Relaxed crystal structures

GdPt3P (P4/nmm), relaxed in r2SCAN:
{"group": "P4/nmm", "origin": 2, "cell": {"a": 5.674, "c": 5.486}, "sites": [["Gd", "2a", 0.75, 0.25, 0], ["Pt", "2c", 0.25, 0.25, 0.143], ["Pt", "4e", 0, 0, 0.5], ["P", "2c", 0.25, 0.25, 0.7351]]}

W3CP (Cmcm), relaxed in r2SCAN:
{"group": "Cmcm", "cell": {"a": 3.177, "b": 10.415, "c": 7.745}, "sites": [["W", "8f", 0, 0.1338, 0.0636], ["W", "4c", 0, 0.4273, 0.25], ["P", "4c", 0, 0.7538, 0.25], ["C", "4b", 0, 0.5, 0]]}

Ta3CP (P63mc), relaxed in r2SCAN:
{"group": "P6_3mc", "cell": {"a": 3.19, "c": 16.5}, "sites": [["Ta", "2b", "1/3", "2/3", 0], ["Ta", "2a", 0, 0, 0.1463], ["Ta", "2a", 0, 0, 0.354], ["C", "2b", "1/3", "2/3", 0.5711], ["P", "2b", "1/3", "2/3", 0.2544]]}

NbPN3 (C2/c), relaxed in r2SCAN:
{"group": "C2/c", "cell": {"a": 9.703, "b": 8.814, "c": 4.99, "beta": 100.37}, "sites": [["Nb", "4e", 0, 0.9103, 0.25], ["Nb", "4e", 0, 0.262, 0.25], ["P", "8f", 0.3092, 0.0838, 0.2042], ["N", "8f", 0.1353, 0.0949, 0.1448], ["N", "8f", 0.3826, 0.229, 0.3665], ["N", "8f", 0.3584, 0.0659, 0.9028]]}

VPN3 (C2/c), relaxed in r2SCAN:
{"group": "C2/c", "cell": {"a": 9.292, "b": 8.554, "c": 4.879, "beta": 101.51}, "sites": [["V", "4e", 0, 0.8926, 0.25], ["V", "4e", 0, 0.2584, 0.25], ["P", "8f", 0.305, 0.0832, 0.1994], ["N", "8f", 0.1224, 0.0905, 0.137], ["N", "8f", 0.3831, 0.2345, 0.3713], ["N", "8f", 0.3575, 0.0698, 0.8981]]}

WPN3 (C2/c), relaxed in r2SCAN:
{"group": "C2/c", "cell": {"a": 9.837, "b": 8.502, "c": 4.905, "beta": 102.05}, "sites": [["W", "4e", 0, 0.934, 0.25], ["W", "4e", 0, 0.2423, 0.25], ["P", "8f", 0.317, 0.085, 0.1955], ["N", "8f", 0.143, 0.0928, 0.1359], ["N", "8f", 0.3881, 0.2345, 0.3731], ["N", "8f", 0.3632, 0.072, 0.8918]]}

RePN3 (C2/c), relaxed in r2SCAN:
{"group": "C2/c", "cell": {"a": 9.742, "b": 8.415, "c": 4.793, "beta": 100.24}, "sites": [["Re", "4e", 0, 0.908, 0.25], ["Re", "4e", 0, 0.234, 0.25], ["P", "8f", 0.3159, 0.0815, 0.1916], ["N", "8f", 0.1411, 0.077, 0.1346], ["N", "8f", 0.3785, 0.2355, 0.3638], ["N", "8f", 0.3678, 0.0774, 0.8846]]}

WPN3 (P31m), relaxed in r2SCAN:
{"group": "P31m", "cell": {"a": 4.918, "c": 9.514}, "sites": [["W", "1a", 0, 0, 0], ["W", "3c", 0.3207, 0, 0.5006], ["P", "2b", "1/3", "2/3", 0.1925], ["P", "2b", "1/3", "2/3", 0.8064], ["N", "1a", 0, 0, 0.3708], ["N", "1a", 0, 0, 0.6302], ["N", "2b", "1/3", "2/3", 0.3634], ["N", "2b", "1/3", "2/3", 0.6363], ["N", "3c", 0.3693, 0, 0.1302], ["N", "3c", 0.6329, 0, 0.8675]]}

WPN3 (P-62m), relaxed in r2SCAN:
{"group": "P-62m", "cell": {"a": 4.897, "c": 9.788}, "sites": [["W", "1a", 0, 0, 0], ["W", "3g", 0.322, 0, 0.5], ["P", "4h", "1/3", "2/3", 0.1994], ["N", "2e", 0, 0, 0.3744], ["N", "4h", "1/3", "2/3", 0.3673], ["N", "6i", 0.3679, 0, 0.1406]]}
